Relaxed structures: I4/mcm TlInSe2(110) on F-43m BAs(111)B

1 cell of TlInSe2(110) on 4 of BAs(111)B, with [1-11] along [10-1]; the film is strained by +2.6% and −1.5% in the plane and −0.3% along its normal. The learned potential PET-MAD placed the film on the substrate, for up to three pairs of terminations. DFT then relaxed up to 6 Å on each side of the interface, with the rest of the substrate held and the rest of the film rigid, and the same atoms of each slab alone.

The interface (32 As, 32 B, 8 In, 16 Se and 8 Tl atoms), relaxed in r2SCAN+rVV10:
96
Lattice="6.7606 0 0 -3.3803 5.8548 0 0 0 60.48" pbc="T T F"
As -1.674 2.947 7.584
B 3.572 2.063 9.048
B -0.211 2.083 9.087
B -1.692 4.636 9.129
B 1.7 4.904 9.346
As 0.039 0.035 9.598
As 3.367 0.016 9.578
As 1.701 2.938 9.579
As 5.035 2.926 10.229
B 0.003 0.011 11.794
B 3.381 0.011 11.781
B 1.686 2.923 11.801
B -1.682 2.917 12.133
As 1.698 0.974 12.507
As 5.068 0.943 12.567
As 0.018 3.933 12.563
As 3.363 3.914 12.562
B 1.69 0.976 14.625
B 5.07 0.976 14.625
B 0 3.903 14.625
B 3.38 3.903 14.625
As 0 1.952 15.315
As 3.38 1.952 15.315
As -1.69 4.879 15.315
As 1.69 4.879 15.315
B 0 1.952 17.385
B 3.38 1.952 17.385
B -1.69 4.879 17.385
B 1.69 4.879 17.385
As 0 0 18.075
As 3.38 0 18.075
As -1.69 2.927 18.075
As 1.69 2.927 18.075
B 0 0 20.145
B 3.38 0 20.145
B -1.69 2.927 20.145
B 1.69 2.927 20.145
As 1.69 0.976 20.834
As 5.07 0.976 20.834
As 0 3.903 20.834
As 3.38 3.903 20.834
B 1.69 0.976 22.905
B 5.07 0.976 22.905
B 0 3.903 22.905
B 3.38 3.903 22.905
As 0 1.952 23.595
As 3.38 1.952 23.595
As -1.69 4.879 23.595
As 1.69 4.879 23.595
B 3.381 1.944 25.556
B 0.002 1.949 25.698
B -1.692 4.886 25.72
B 1.689 4.887 25.718
As 1.731 2.898 26.339
As 5.033 2.896 26.344
As -0.002 0.011 26.403
As 3.377 0.055 26.389
B 3.367 0.881 28.31
B 4.36 2.442 28.263
B 2.403 2.472 28.252
B 0.002 0.17 28.47
As 3.406 4.034 29.083
As 1.63 1.009 29.481
As 5.118 0.974 29.484
Tl -0.058 3.985 30.327
Se 3.068 3.716 31.47
Se 3.44 0 33.299
Se 0.149 2.109 33.253
In 2.655 5.546 33.295
In 4.352 2.417 33.397
Se 3.485 4.018 35.238
Tl 1.8 1.077 36.11
Tl 0.108 4.003 36.094
Se 5.178 1.077 36.957
In 4.353 2.551 38.948
Se 1.775 2.986 38.948
Se -1.556 5.026 38.948
In 2.627 5.462 38.949
Se 5.175 1.077 40.94
Tl 1.798 1.076 41.783
Tl 0.11 4.004 41.8
Se 3.487 4.005 42.647
Se 3.465 0.058 44.637
Se 0.135 2.098 44.637
In 4.317 2.534 44.638
In 2.662 5.479 44.638
Se 3.484 4.004 46.63
Tl 1.8 1.077 47.489
Tl 0.108 4.003 47.473
Se 5.177 1.078 48.345
Se 1.808 2.948 50.327
Se -1.592 5.061 50.325
In 4.42 2.573 50.355
In 2.558 5.439 50.352
Se 5.171 1.073 52.336
Tl 1.81 1.07 52.817

The strained slab of I4/mcm TlInSe2(110) alone (8 In, 16 Se and 8 Tl atoms), relaxed in r2SCAN+rVV10:
32
Lattice="6.7606 0 0 -3.3803 5.8548 0 0 0 35.84" pbc="T T F"
Tl 0.114 3.986 6.894
Se 3.469 3.991 7.375
Se 3.486 0.012 9.386
Se 0.09 2.121 9.391
In 4.237 2.502 9.359
In 2.718 5.489 9.358
Se 3.478 3.994 11.365
Tl 1.789 1.067 12.24
Tl 0.097 3.994 12.223
Se 5.167 1.068 13.087
In 4.342 2.542 15.078
Se 1.764 2.976 15.077
Se -1.566 5.016 15.077
In 2.616 5.452 15.078
Se 5.164 1.067 17.07
Tl 1.788 1.067 17.913
Tl 0.099 3.995 17.929
Se 3.477 3.995 18.777
Se 3.455 0.049 20.767
Se 0.124 2.089 20.767
In 4.307 2.525 20.768
In 2.652 5.47 20.768
Se 3.474 3.995 22.759
Tl 1.789 1.067 23.619
Tl 0.097 3.994 23.603
Se 5.167 1.069 24.474
In 4.41 2.563 26.485
Se 1.798 2.938 26.456
Se -1.602 5.051 26.455
In 2.547 5.429 26.482
Se 5.16 1.063 28.465
Tl 1.8 1.06 28.946

The interface (32 As, 32 B, 8 In, 16 Se and 8 Tl atoms), relaxed in r2SCAN+rVV10:
96
Lattice="6.7606 0 0 -3.3803 5.8548 0 0 0 57.6" pbc="T T F"
B 1.694 1.057 6.762
B 0.07 3.866 6.761
B 3.316 3.871 6.763
As -0.113 1.885 6.905
As 3.495 1.893 6.902
As 1.692 5.016 6.903
As -1.687 4.883 6.964
B -0.004 1.949 9.052
B 3.39 1.949 9.053
B -1.687 4.881 9.109
B 1.693 4.89 9.051
As 1.693 2.931 9.744
As -0.001 0.005 9.758
As 3.387 0.005 9.758
As -1.688 2.926 9.758
B 0 0 11.816
B 3.38 0 11.816
B -1.69 2.927 11.816
B 1.69 2.927 11.816
As 1.69 0.976 12.505
As 5.07 0.976 12.505
As 0 3.903 12.505
As 3.38 3.903 12.505
B 1.69 0.976 14.575
B 5.07 0.976 14.575
B 0 3.903 14.575
B 3.38 3.903 14.575
As 0 1.952 15.265
As 3.38 1.952 15.265
As -1.69 4.879 15.265
As 1.69 4.879 15.265
B 0 1.952 17.335
B 3.38 1.952 17.335
B -1.69 4.879 17.335
B 1.69 4.879 17.335
As 0 0 18.026
As 3.38 0 18.026
As -1.69 2.927 18.026
As 1.69 2.927 18.026
B 0 0 20.096
B 3.38 0 20.096
B -1.69 2.927 20.096
B 1.69 2.927 20.096
As 1.69 0.976 20.785
As 5.07 0.976 20.785
As 0 3.903 20.785
As 3.38 3.903 20.785
B 5.07 0.971 22.847
B 1.701 0.966 22.852
B 0 3.91 22.851
B 3.386 3.902 22.867
As 0.004 1.949 23.487
As 3.387 1.946 23.549
As 1.691 4.881 23.549
As -1.686 4.877 23.576
B -0.017 1.933 25.514
B 3.402 1.892 25.63
B 1.654 4.917 25.631
B -1.651 4.893 25.693
As 1.681 2.915 26.221
As 6.748 0.002 26.27
As 5.077 2.902 26.272
As 3.39 0 26.488
B 1.499 2.781 28.214
Tl -0.481 1.645 28.507
Se 2.919 3.549 29.31
Se -1.034 5.15 31.076
Se 5.788 1.296 31.349
In 3.189 1.719 31.275
In 1.489 4.685 31.291
Se 2.34 3.193 33.247
Tl 0.717 0.283 34.107
Tl -0.975 3.209 34.091
Se 4.095 0.283 34.954
In 3.27 1.757 36.945
Se 0.692 2.192 36.945
Se 4.122 4.231 36.945
In 1.544 4.667 36.945
Se 4.092 0.282 38.937
Tl 0.715 0.282 39.78
Tl -0.973 3.21 39.797
Se 2.405 3.211 40.644
Se 5.812 1.304 42.634
In 3.234 1.74 42.635
In 1.58 4.685 42.635
Se -0.998 5.119 42.634
Se 2.402 3.21 44.627
Tl 0.717 0.283 45.486
Tl -0.975 3.209 45.47
Se 4.094 0.284 46.342
Se 0.725 2.153 48.324
Se 4.086 4.266 48.322
In 1.475 4.644 48.349
In 3.338 1.778 48.352
Se 4.088 0.279 50.333
Tl 0.728 0.276 50.813
